Relaxed crystal structures

Sc3Mg3In2 (Pm), relaxed in r2SCAN:
{"group": "Pm", "cell": {"a": 6.184, "b": 5.056, "c": 6.248, "beta": 114.55}, "sites": [["Sc", "1a", 0, 0, 0], ["Sc", "1a", 0.4618, 0, 0.5095], ["Sc", "1b", 0.6624, 0.5, 0.2949], ["Mg", "1a", 0.9596, 0, 0.4942], ["Mg", "1b", 0.1861, 0.5, 0.7887], ["Mg", "1b", 0.6961, 0.5, 0.7996], ["In", "1a", 0.4995, 0, 1.0026], ["In", "1b", 0.1647, 0.5, 0.2977]]}

Sc5Ru4Au (P4/mmm), relaxed in r2SCAN:
{"group": "P4/mmm", "cell": {"a": 3.233, "c": 16.114}, "sites": [["Sc", "1a", 0, 0, 0], ["Sc", "2g", 0, 0, 0.1951], ["Sc", "2g", 0, 0, 0.3876], ["Ru", "2h", 0.5, 0.5, 0.0993], ["Ru", "2h", 0.5, 0.5, 0.2981], ["Au", "1d", 0.5, 0.5, 0.5]]}

Sc5Ru4Au (P4/mmm), relaxed in PBEsol:
{"group": "P4/mmm", "cell": {"a": 3.204, "c": 15.988}, "sites": [["Sc", "1a", 0, 0, 0], ["Sc", "2g", 0, 0, 0.1948], ["Sc", "2g", 0, 0, 0.3876], ["Ru", "2h", 0.5, 0.5, 0.0991], ["Ru", "2h", 0.5, 0.5, 0.2981], ["Au", "1d", 0.5, 0.5, 0.5]]}

Sc8As3Se5 (I4/mmm), relaxed in r2SCAN:
{"group": "I4/mmm", "cell": {"a": 7.726, "c": 10.934}, "sites": [["Sc", "8h", 0.2551, 0.2551, 0], ["Sc", "4e", 0, 0, 0.2568], ["Sc", "4d", 0, 0.5, 0.25], ["As", "2b", 0, 0, 0.5], ["As", "4c", 0, 0.5, 0], ["Se", "2a", 0, 0, 0], ["Se", "8f", 0.25, 0.25, 0.25]]}

Sc3Mg3In2 (P4/mmm), relaxed in r2SCAN:
{"group": "P4/mmm", "cell": {"a": 4.627, "c": 16.73}, "sites": [["Mg", "2f", 0, 0.5, 0], ["Sc", "4i", 0, 0.5, 0.249], ["Sc", "2e", 0, 0.5, 0.5], ["In", "2g", 0, 0, 0.1278], ["Mg", "2h", 0.5, 0.5, 0.1198], ["Mg", "2g", 0, 0, 0.3759], ["In", "2h", 0.5, 0.5, 0.3736]]}
